Relaxed structures: F-43m CdSe(100) on P4/nmm AcOBr(001)

2 cells of CdSe(100) on 2 of AcOBr(001), with [001] along [110]; the film is strained by −0.6% and −0.6% in the plane and +0.9% along its normal. The learned potential PET-MAD placed the film on the substrate, for up to three pairs of terminations. DFT then relaxed up to 6 Å on each side of the interface, with the rest of the substrate held and the rest of the film rigid, and the same atoms of each slab alone.

The strained slab of F-43m CdSe(100) alone (16 Cd and 16 Se atoms), relaxed in r2SCAN+rVV10:
32
Lattice="4.2947 4.2947 0 -4.2947 4.2947 0 0 0 35.84" pbc="T T F"
Cd 0 4.286 6.965
Se -2.444 4.291 7.088
Se 2.445 4.289 7.084
Cd -2.145 6.438 8.661
Cd 2.15 6.436 8.658
Se 0.001 2.156 10.22
Se 0.002 6.427 10.22
Cd -4.288 4.291 11.752
Cd 0.007 4.291 11.752
Se -2.141 4.291 13.294
Se 2.154 4.291 13.294
Cd -2.14 2.144 14.836
Cd -2.141 6.439 14.836
Se 0.007 2.144 16.378
Se 0.007 6.439 16.378
Cd -4.288 4.291 17.92
Cd 0.007 4.291 17.92
Se -2.141 4.291 19.462
Se 2.154 4.291 19.462
Cd -2.14 2.144 21.004
Cd -2.141 6.439 21.004
Se 0.007 2.144 22.546
Se 0.007 6.439 22.546
Cd -4.288 4.291 24.088
Cd 0.007 4.291 24.088
Se -2.155 4.297 25.618
Se 2.168 4.293 25.618
Cd -2.14 2.147 27.179
Cd -2.133 6.442 27.184
Se 0.009 2.454 28.749
Se 0.011 6.155 28.759
Cd 0.012 0.011 28.875

The interface (12 Ac, 12 Br, 16 Cd, 12 O and 16 Se atoms), relaxed in r2SCAN+rVV10:
68
Lattice="4.2947 4.2947 0 -4.2947 4.2947 0 0 0 60.48" pbc="T T F"
Br -2.155 4.301 6.57
Br 2.14 4.301 6.57
Ac 0.003 2.153 8.127
Ac 0.003 6.448 8.127
O -2.142 2.152 9.354
O 2.153 2.152 9.354
O -4.287 4.298 9.354
O 0.008 4.298 9.354
Ac -2.143 4.298 10.598
Ac 2.152 4.298 10.598
Br 0 2.147 12.058
Br 0 6.442 12.058
Br -2.147 4.295 14.079
Br 2.147 4.295 14.079
Ac 0 2.147 15.57
Ac 0 6.442 15.57
O 0 0 16.817
O -2.147 2.147 16.817
O 2.147 2.147 16.817
O 0 4.295 16.817
Ac -2.147 4.295 18.064
Ac 2.147 4.295 18.064
Br 0 2.147 19.555
Br 0 6.442 19.555
Br -2.147 4.295 21.576
Br 2.147 4.295 21.576
Ac -0.019 2.146 23.074
Ac -0.019 6.441 23.074
O 2.125 2.151 24.317
O -0.018 4.294 24.316
O 4.268 4.294 24.319
O 2.125 6.437 24.317
Ac 2.123 4.294 25.536
Ac -2.171 4.294 25.595
Br -0.05 2.169 27.112
Br -0.052 6.417 27.112
Se -2.519 4.296 29.041
Cd -1.329 2.605 30.459
Cd -1.33 5.984 30.461
Se 0.688 2.191 31.986
Se 0.69 6.394 31.986
Cd -3.838 4.292 33.484
Cd 0.481 4.292 33.562
Se -1.662 4.291 35.061
Se 2.633 4.291 35.061
Cd -1.662 2.143 36.603
Cd -1.662 6.438 36.603
Se 0.486 2.143 38.145
Se 0.486 6.438 38.145
Cd -3.809 4.291 39.688
Cd 0.486 4.291 39.688
Se -1.662 4.291 41.23
Se 2.633 4.291 41.23
Cd -1.662 2.143 42.772
Cd -1.662 6.438 42.772
Se 0.486 2.143 44.314
Se 0.486 6.438 44.314
Cd -3.809 4.291 45.856
Cd 0.486 4.291 45.856
Se -1.662 4.291 47.398
Se 2.633 4.291 47.398
Cd -1.657 2.164 48.932
Cd -1.652 6.416 48.934
Se 0.492 2.151 50.487
Se 0.493 6.445 50.493
Cd 1.006 4.296 51.956
Cd 4.281 4.303 51.956
Se 2.645 4.281 53.843

The strained slab of F-43m CdSe(100) alone (16 Cd and 16 Se atoms), relaxed in r2SCAN+rVV10:
32
Lattice="4.2947 4.2947 0 -4.2947 4.2947 0 0 0 38.4" pbc="T T F"
Se -1.859 4.268 6.584
Cd -1.849 2.64 8.47
Cd -1.846 5.901 8.466
Se 0.3 2.125 9.941
Se 0.297 6.419 9.944
Cd -4.012 4.273 11.495
Cd 0.32 4.271 11.495
Se -1.846 4.27 13.032
Se 2.449 4.27 13.032
Cd -1.846 2.123 14.574
Cd -1.846 6.418 14.574
Se 0.301 2.123 16.116
Se 0.301 6.418 16.116
Cd -3.993 4.27 17.658
Cd 0.301 4.27 17.658
Se -1.846 4.27 19.2
Se 2.449 4.27 19.2
Cd -1.846 2.123 20.742
Cd -1.846 6.418 20.742
Se 0.301 2.123 22.284
Se 0.301 6.418 22.284
Cd -3.993 4.27 23.826
Cd 0.301 4.27 23.826
Se -1.846 4.27 25.368
Se 2.449 4.27 25.368
Cd -1.841 2.143 26.902
Cd -1.836 6.395 26.904
Se 0.308 2.13 28.457
Se 0.309 6.425 28.463
Cd 0.822 4.276 29.927
Cd 4.097 4.282 29.926
Se 2.461 4.261 31.813
